Relaxed surfaces of Mg4Rh4Pd3P6 (Pm-3n)

Miller indices refer to the conventional cell with roughly a = 7.9 Å. A slab's termination, or an adsorbate's site, needn't be the most stable one. Unless it was free, the lattice is the bulk crystal's, which may come from another functional.

A (111) slab (16 Mg, 24 P, 12 Pd and 16 Rh atoms), relaxed in RPBE with the first 34 atoms held:
68
Lattice="11.3546 0 0 5.6773 9.8334 0 0 0 22.7586" pbc="T T F"
P 5.677 1.205 9.488
P 3.883 4.314 9.488
P 7.472 4.314 9.488
Mg 2.839 1.639 9.794
Mg 8.516 1.639 9.794
Rh 9.935 4.097 9.794
Pd 12.774 4.097 9.794
Mg 5.677 6.556 9.794
Pd 8.516 6.556 9.794
Mg 11.355 6.556 9.794
Rh 14.193 6.556 9.794
Rh 9.935 9.014 9.794
Pd 12.774 9.014 9.794
P 11.355 2.072 10.101
P 7.472 8.797 10.101
P 15.237 8.797 10.101
Rh 5.677 3.278 10.953
P 11.355 4.483 11.806
P 9.56 7.592 11.806
P 13.149 7.592 11.806
Mg 0 0 12.112
Pd 2.839 0 12.112
Mg 5.677 0 12.112
Rh 8.516 0 12.112
Rh 1.419 2.458 12.112
Pd 9.935 2.458 12.112
Mg 2.839 4.917 12.112
Mg 8.516 4.917 12.112
Pd 4.258 7.375 12.112
Rh 7.097 7.375 12.112
P 3.883 2.242 12.418
P 7.472 2.242 12.418
P 5.677 5.35 12.418
Rh 11.355 6.556 13.271
P 9.397 0.982 7.251
P 1.829 1.204 7.251
Mg 5.677 3.278 7.268
P 5.806 7.647 7.251
Pd 4.162 0.818 7.493
Pd 8.565 3.195 7.493
Mg 11.336 3.167 7.499
Pd 4.305 5.82 7.493
Mg 14.299 8.233 7.499
Mg 8.43 8.266 7.499
Rh 7.091 0.799 7.614
Rh 2.823 3.293 7.614
Rh 7.117 5.742 7.614
P 9.487 5.423 7.681
P 13.27 5.504 7.681
P 11.308 8.74 7.681
Rh 0 0 8.701
P 9.43 1.015 14.238
P 1.842 1.159 14.238
P 5.76 7.659 14.238
Rh 4.208 0.812 14.31
Rh 8.548 3.239 14.31
Rh 4.276 5.783 14.31
Pd 7.031 0.733 14.417
Pd 2.796 3.377 14.417
Mg 11.374 3.395 14.419
Pd 7.204 5.723 14.417
Mg 8.607 8.119 14.419
Mg 14.082 8.153 14.419
Mg 5.677 3.278 14.643
P 9.542 5.352 14.667
P 13.303 5.587 14.667
P 11.219 8.727 14.667
Rh 0 0 14.9

A (111) slab (16 Mg, 24 P, 12 Pd and 16 Rh atoms), relaxed in RPBE with the first 47 atoms held:
68
Lattice="11.3546 0 0 5.6773 9.8334 0 0 0 22.7586" pbc="T T F"
P 9.397 0.982 6.001
P 1.829 1.204 6.001
Mg 5.677 3.278 6.018
P 5.806 7.647 6.001
Pd 4.162 0.818 6.243
Pd 8.565 3.195 6.243
Mg 11.336 3.167 6.249
Pd 4.305 5.82 6.243
Mg 14.299 8.233 6.249
Mg 8.43 8.266 6.249
Rh 7.091 0.799 6.364
Rh 2.823 3.293 6.364
P 9.487 5.423 6.431
P 13.27 5.504 6.431
Rh 7.117 5.742 6.364
P 11.308 8.74 6.431
Rh 0 0 7.451
P 5.677 1.205 8.238
P 3.883 4.314 8.238
P 7.472 4.314 8.238
Mg 2.839 1.639 8.544
Mg 8.516 1.639 8.544
Rh 9.935 4.097 8.544
Pd 12.774 4.097 8.544
Mg 5.677 6.556 8.544
Pd 8.516 6.556 8.544
Mg 11.355 6.556 8.544
Rh 14.193 6.556 8.544
Rh 9.935 9.014 8.544
Pd 12.774 9.014 8.544
P 11.355 2.072 8.851
P 7.472 8.797 8.851
P 15.237 8.797 8.851
Rh 5.677 3.278 9.703
P 11.355 4.483 10.556
P 9.56 7.592 10.556
P 13.149 7.592 10.556
Mg 0 0 10.862
Pd 2.839 0 10.862
Mg 5.677 0 10.862
Rh 8.516 0 10.862
Rh 1.419 2.458 10.862
Pd 9.935 2.458 10.862
Mg 2.839 4.917 10.862
Mg 8.516 4.917 10.862
Pd 4.258 7.375 10.862
Rh 7.097 7.375 10.862
P 7.466 2.201 11.228
P 3.85 2.268 11.228
P 5.716 5.365 11.228
Rh 11.355 6.556 11.911
P 9.425 1.01 13
P 1.84 1.166 13
P 5.767 7.657 13
Rh 4.199 0.812 13.076
Rh 8.552 3.231 13.076
Rh 4.281 5.79 13.076
Pd 7.025 0.72 13.193
Pd 2.788 3.39 13.193
Mg 11.373 3.376 13.181
Pd 7.219 5.724 13.193
Mg 8.592 8.13 13.181
Mg 14.099 8.162 13.181
Mg 5.677 3.278 13.423
P 9.562 5.347 13.393
P 13.297 5.607 13.393
P 11.205 8.712 13.393
Rh 0 0 13.649

A (111) slab with C added as an adsorbate (1 C, 16 Mg, 24 P, 12 Pd and 16 Rh atoms), relaxed in RPBE with the first 35 atoms held:
69
Lattice="11.3546 0 0 5.6773 9.8334 0 0 0 22.7586" pbc="T T F"
Rh 0 0 6.609
P 9.542 5.352 6.841
P 13.303 5.587 6.841
P 11.219 8.727 6.841
Mg 5.677 3.278 6.865
Pd 7.031 0.733 7.092
Pd 2.796 3.377 7.092
Mg 11.374 3.395 7.09
Pd 7.204 5.723 7.092
Mg 8.607 8.119 7.09
Mg 14.082 8.153 7.09
Rh 4.208 0.812 7.199
Rh 8.548 3.239 7.199
Rh 4.276 5.783 7.199
P 9.43 1.015 7.271
P 1.842 1.159 7.271
P 5.76 7.659 7.271
Rh 11.355 6.556 8.238
P 3.883 2.242 9.09
P 7.472 2.242 9.09
P 5.677 5.35 9.09
Mg 0 0 9.397
Pd 2.839 0 9.397
Mg 5.677 0 9.397
Rh 8.516 0 9.397
Rh 1.419 2.458 9.397
Pd 9.935 2.458 9.397
Mg 2.839 4.917 9.397
Mg 8.516 4.917 9.397
Pd 4.258 7.375 9.397
Rh 7.097 7.375 9.397
P 11.355 4.483 9.703
P 9.56 7.592 9.703
P 13.149 7.592 9.703
Rh 5.677 3.278 10.556
P 7.506 8.785 11.342
P 11.369 2.085 11.396
P 15.261 8.805 11.361
Pd 12.773 4.172 11.648
Mg 2.84 1.67 11.661
Rh 9.921 4.069 11.701
Pd 8.586 6.518 11.662
Mg 5.7 6.585 11.711
Rh 14.198 6.567 11.697
Rh 9.931 9.004 11.676
Pd 12.714 8.982 11.652
Mg 8.624 1.552 11.842
P 5.619 1.195 11.987
P 7.549 4.246 12.11
P 3.898 4.406 12.062
Mg 11.352 6.537 12.316
Rh 0.179 0.014 12.834
P 11.237 8.716 13.846
Rh 6.962 0.786 13.898
Rh 2.843 3.349 13.868
P 9.451 5.303 13.874
P 13.326 5.58 13.892
Rh 7.145 5.764 13.894
Pd 4.148 0.842 13.967
Mg 11.422 3.422 14.022
Mg 8.452 8.269 13.965
Mg 14.419 8.448 13.956
Pd 4.329 5.916 14.054
P 1.897 1.256 14.192
Pd 8.504 3.099 14.156
Mg 5.654 3.308 14.249
P 5.877 7.69 14.267
C 8.722 1.006 14.549
P 10.415 1.007 14.829

A (111) slab with C added as an adsorbate (1 C, 16 Mg, 24 P, 12 Pd and 16 Rh atoms), relaxed in RPBE with the first 47 atoms held:
69
Lattice="11.3546 0 0 5.6773 9.8334 0 0 0 22.7586" pbc="T T F"
P 9.397 0.982 6.001
P 1.829 1.204 6.001
Mg 5.677 3.278 6.018
P 5.806 7.647 6.001
Pd 4.162 0.818 6.243
Pd 8.565 3.195 6.243
Mg 11.336 3.167 6.249
Pd 4.305 5.82 6.243
Mg 14.299 8.233 6.249
Mg 8.43 8.266 6.249
Rh 7.091 0.799 6.364
Rh 2.823 3.293 6.364
P 9.487 5.423 6.431
P 13.27 5.504 6.431
Rh 7.117 5.742 6.364
P 11.308 8.74 6.431
Rh 0 0 7.451
P 5.677 1.205 8.238
P 3.883 4.314 8.238
P 7.472 4.314 8.238
Mg 2.839 1.639 8.544
Mg 8.516 1.639 8.544
Rh 9.935 4.097 8.544
Pd 12.774 4.097 8.544
Mg 5.677 6.556 8.544
Pd 8.516 6.556 8.544
Mg 11.355 6.556 8.544
Rh 14.193 6.556 8.544
Rh 9.935 9.014 8.544
Pd 12.774 9.014 8.544
P 11.355 2.072 8.851
P 7.472 8.797 8.851
P 15.237 8.797 8.851
Rh 5.677 3.278 9.703
P 11.355 4.483 10.556
P 9.56 7.592 10.556
P 13.149 7.592 10.556
Mg 0 0 10.862
Pd 2.839 0 10.862
Mg 5.677 0 10.862
Rh 8.516 0 10.862
Rh 1.419 2.458 10.862
Pd 9.935 2.458 10.862
Mg 2.839 4.917 10.862
Mg 8.516 4.917 10.862
Pd 4.258 7.375 10.862
Rh 7.097 7.375 10.862
P 3.859 2.294 11.157
P 5.734 5.367 11.22
P 7.463 2.182 11.252
Rh 11.418 6.417 11.973
P 9.355 0.996 13.009
P 1.799 1.151 12.97
P 5.826 7.664 13.008
Rh 4.166 0.924 13.079
Rh 8.571 3.236 13.079
Rh 4.337 5.777 13.071
Mg 11.374 3.318 13.184
Pd 2.795 3.384 13.153
Pd 7.287 5.769 13.206
Mg 8.879 8.122 13.157
Mg 14.296 8.196 13.222
Pd 6.945 0.768 13.277
Mg 5.699 3.315 13.445
P 9.608 5.315 13.426
P 13.375 5.552 13.377
Rh 11.297 0.003 13.641
C 10.966 9.358 13.686
P 11.657 7.821 14.014

A (111) slab with C added as an adsorbate (1 C, 16 Mg, 24 P, 12 Pd and 16 Rh atoms), relaxed in RPBE with the first 35 atoms held:
69
Lattice="11.3546 0 0 5.6773 9.8334 0 0 0 22.7586" pbc="T T F"
Rh 0 0 6.609
P 9.542 5.352 6.841
P 13.303 5.587 6.841
P 11.219 8.727 6.841
Mg 5.677 3.278 6.865
Pd 7.031 0.733 7.092
Pd 2.796 3.377 7.092
Mg 11.374 3.395 7.09
Pd 7.204 5.723 7.092
Mg 8.607 8.119 7.09
Mg 14.082 8.153 7.09
Rh 4.208 0.812 7.199
Rh 8.548 3.239 7.199
Rh 4.276 5.783 7.199
P 9.43 1.015 7.271
P 1.842 1.159 7.271
P 5.76 7.659 7.271
Rh 11.355 6.556 8.238
P 3.883 2.242 9.09
P 7.472 2.242 9.09
P 5.677 5.35 9.09
Mg 0 0 9.397
Pd 2.839 0 9.397
Mg 5.677 0 9.397
Rh 8.516 0 9.397
Rh 1.419 2.458 9.397
Pd 9.935 2.458 9.397
Mg 2.839 4.917 9.397
Mg 8.516 4.917 9.397
Pd 4.258 7.375 9.397
Rh 7.097 7.375 9.397
P 11.355 4.483 9.703
P 9.56 7.592 9.703
P 13.149 7.592 9.703
Rh 5.677 3.278 10.556
P 11.351 2.079 11.36
P 7.442 8.818 11.35
P 15.211 8.8 11.36
Pd 8.541 6.521 11.64
Pd 12.746 9.006 11.649
Mg 2.86 1.634 11.692
Mg 8.539 1.622 11.689
Rh 9.911 4.1 11.689
Pd 12.742 4.164 11.664
Rh 14.178 6.543 11.689
Mg 5.661 6.62 11.721
Rh 9.938 8.98 11.723
P 7.503 4.289 12.045
P 3.876 4.369 12.039
P 5.682 1.121 12.102
Mg 11.337 6.658 12.442
Rh 11.342 0.013 12.797
C 10.353 8.516 13.71
Rh 2.801 3.277 13.849
P 9.426 5.384 13.848
P 13.28 5.489 13.861
Rh 7.088 5.72 13.866
Rh 7.188 0.75 13.957
Pd 8.556 3.173 14.025
Mg 11.339 3.194 13.973
Pd 4.293 5.774 14.039
Mg 14.377 8.24 13.962
Mg 8.21 8.293 14.002
Pd 4.203 0.861 14.083
P 9.486 1.012 14.228
P 1.798 1.222 14.238
Mg 5.671 3.277 14.22
P 5.739 7.627 14.3
P 11.568 8.914 14.845

A (111) slab (16 Mg, 24 P, 12 Pd and 16 Rh atoms), relaxed in RPBE with the first 35 atoms held:
68
Lattice="11.3546 0 0 5.6773 9.8334 0 0 0 22.7586" pbc="T T F"
Rh 0 0 6.609
P 9.542 5.352 6.841
P 13.303 5.587 6.841
P 11.219 8.727 6.841
Mg 5.677 3.278 6.865
Pd 7.031 0.733 7.092
Pd 2.796 3.377 7.092
Mg 11.374 3.395 7.09
Pd 7.204 5.723 7.092
Mg 8.607 8.119 7.09
Mg 14.082 8.153 7.09
Rh 4.208 0.812 7.199
Rh 8.548 3.239 7.199
Rh 4.276 5.783 7.199
P 9.43 1.015 7.271
P 1.842 1.159 7.271
P 5.76 7.659 7.271
Rh 11.355 6.556 8.238
P 3.883 2.242 9.09
P 7.472 2.242 9.09
P 5.677 5.35 9.09
Mg 0 0 9.397
Pd 2.839 0 9.397
Mg 5.677 0 9.397
Rh 8.516 0 9.397
Rh 1.419 2.458 9.397
Pd 9.935 2.458 9.397
Mg 2.839 4.917 9.397
Mg 8.516 4.917 9.397
Pd 4.258 7.375 9.397
Rh 7.097 7.375 9.397
P 11.355 4.483 9.703
P 9.56 7.592 9.703
P 13.149 7.592 9.703
Rh 5.677 3.278 10.556
P 11.349 2.072 11.358
P 7.478 8.804 11.357
P 15.244 8.791 11.357
Mg 2.822 1.64 11.693
Mg 8.531 1.618 11.696
Rh 9.922 4.097 11.691
Pd 12.756 4.159 11.66
Pd 8.581 6.541 11.662
Rh 14.199 6.543 11.692
Mg 5.688 6.575 11.695
Rh 9.947 9.024 11.69
Pd 12.733 8.965 11.663
P 5.635 1.173 12.068
P 7.523 4.289 12.066
P 3.88 4.369 12.065
Mg 11.358 6.555 12.318
Rh 0.002 0.001 12.785
Rh 7.101 0.773 13.88
Rh 2.799 3.301 13.877
P 9.479 5.391 13.875
P 13.306 5.513 13.875
Rh 7.138 5.761 13.878
P 11.286 8.765 13.874
Pd 4.145 0.832 14.036
Pd 8.564 3.173 14.034
Mg 11.332 3.162 13.962
Pd 4.328 5.831 14.036
Mg 14.322 8.237 13.96
Mg 8.427 8.277 13.964
P 9.41 0.968 14.231
P 1.812 1.207 14.227
Mg 5.68 3.279 14.234
P 5.821 7.665 14.229

A (111) slab with CH3 added as an adsorbate (1 C, 3 H, 16 Mg, 24 P, 12 Pd and 16 Rh atoms), relaxed in RPBE with the first 47 atoms held:
72
Lattice="11.3546 0 0 5.6773 9.8334 0 0 0 22.7586" pbc="T T F"
P 9.397 0.982 6.001
P 1.829 1.204 6.001
Mg 5.677 3.278 6.018
P 5.806 7.647 6.001
Pd 4.162 0.818 6.243
Pd 8.565 3.195 6.243
Mg 11.336 3.167 6.249
Pd 4.305 5.82 6.243
Mg 14.299 8.233 6.249
Mg 8.43 8.266 6.249
Rh 7.091 0.799 6.364
Rh 2.823 3.293 6.364
P 9.487 5.423 6.431
P 13.27 5.504 6.431
Rh 7.117 5.742 6.364
P 11.308 8.74 6.431
Rh 0 0 7.451
P 5.677 1.205 8.238
P 3.883 4.314 8.238
P 7.472 4.314 8.238
Mg 2.839 1.639 8.544
Mg 8.516 1.639 8.544
Rh 9.935 4.097 8.544
Pd 12.774 4.097 8.544
Mg 5.677 6.556 8.544
Pd 8.516 6.556 8.544
Mg 11.355 6.556 8.544
Rh 14.193 6.556 8.544
Rh 9.935 9.014 8.544
Pd 12.774 9.014 8.544
P 11.355 2.072 8.851
P 7.472 8.797 8.851
P 15.237 8.797 8.851
Rh 5.677 3.278 9.703
P 11.355 4.483 10.556
P 9.56 7.592 10.556
P 13.149 7.592 10.556
Mg 0 0 10.862
Pd 2.839 0 10.862
Mg 5.677 0 10.862
Rh 8.516 0 10.862
Rh 1.419 2.458 10.862
Pd 9.935 2.458 10.862
Mg 2.839 4.917 10.862
Mg 8.516 4.917 10.862
Pd 4.258 7.375 10.862
Rh 7.097 7.375 10.862
P 3.867 2.231 11.229
P 7.458 2.188 11.218
P 5.717 5.356 11.225
Rh 11.359 6.528 11.981
P 9.408 0.99 13.011
P 1.84 1.145 12.994
P 5.767 7.644 13.001
Rh 4.186 0.766 13.134
Rh 8.543 3.208 13.075
Rh 4.281 5.778 13.072
Mg 8.566 8.144 13.115
Mg 14.134 8.159 13.14
Pd 7.001 0.679 13.201
Mg 11.376 3.347 13.174
Pd 2.806 3.369 13.177
Pd 7.223 5.712 13.19
Mg 5.682 3.246 13.432
P 9.559 5.316 13.397
P 13.304 5.579 13.397
P 11.235 8.623 13.604
Rh 5.672 9.826 13.658
C 11.205 8.092 15.423
H 10.347 7.437 15.63
H 12.12 7.539 15.676
H 11.139 8.993 16.045

A (111) slab with CH3 added as an adsorbate (1 C, 3 H, 16 Mg, 24 P, 12 Pd and 16 Rh atoms), relaxed in RPBE with the first 35 atoms held:
72
Lattice="11.3546 0 0 5.6773 9.8334 0 0 0 22.7586" pbc="T T F"
Rh 0 0 6.609
P 9.542 5.352 6.841
P 13.303 5.587 6.841
P 11.219 8.727 6.841
Mg 5.677 3.278 6.865
Pd 7.031 0.733 7.092
Pd 2.796 3.377 7.092
Mg 11.374 3.395 7.09
Pd 7.204 5.723 7.092
Mg 8.607 8.119 7.09
Mg 14.082 8.153 7.09
Rh 4.208 0.812 7.199
Rh 8.548 3.239 7.199
Rh 4.276 5.783 7.199
P 9.43 1.015 7.271
P 1.842 1.159 7.271
P 5.76 7.659 7.271
Rh 11.355 6.556 8.238
P 3.883 2.242 9.09
P 7.472 2.242 9.09
P 5.677 5.35 9.09
Mg 0 0 9.397
Pd 2.839 0 9.397
Mg 5.677 0 9.397
Rh 8.516 0 9.397
Rh 1.419 2.458 9.397
Pd 9.935 2.458 9.397
Mg 2.839 4.917 9.397
Mg 8.516 4.917 9.397
Pd 4.258 7.375 9.397
Rh 7.097 7.375 9.397
P 11.355 4.483 9.703
P 9.56 7.592 9.703
P 13.149 7.592 9.703
Rh 5.677 3.278 10.556
P 11.343 2.064 11.372
P 7.484 8.799 11.368
P 15.252 8.801 11.368
Pd 12.734 8.974 11.646
Mg 2.843 1.637 11.688
Mg 8.51 1.617 11.712
Rh 9.923 4.096 11.672
Pd 12.763 4.156 11.656
Pd 8.593 6.541 11.667
Rh 14.202 6.535 11.677
Mg 5.702 6.565 11.693
Rh 9.957 9.024 11.696
P 5.676 1.167 12.08
P 7.529 4.265 12.063
P 3.891 4.366 12.061
Mg 11.357 6.551 12.337
Rh 5.712 9.822 12.859
Rh 7.143 0.743 13.936
Mg 11.351 3.192 13.937
Rh 2.817 3.291 13.871
P 9.496 5.337 13.889
P 13.317 5.506 13.878
Rh 7.163 5.742 13.88
Mg 14.273 8.212 13.912
P 11.32 8.752 13.891
Pd 4.177 0.827 14.032
Pd 8.591 3.117 14.029
Pd 4.345 5.828 14.026
Mg 8.47 8.256 13.966
P 1.844 1.199 14.227
Mg 5.715 3.261 14.238
P 5.852 7.645 14.229
P 9.513 0.934 14.445
C 9.958 0.638 16.259
H 10.891 1.159 16.515
H 15.779 9.4 16.46
H 9.142 1.022 16.885
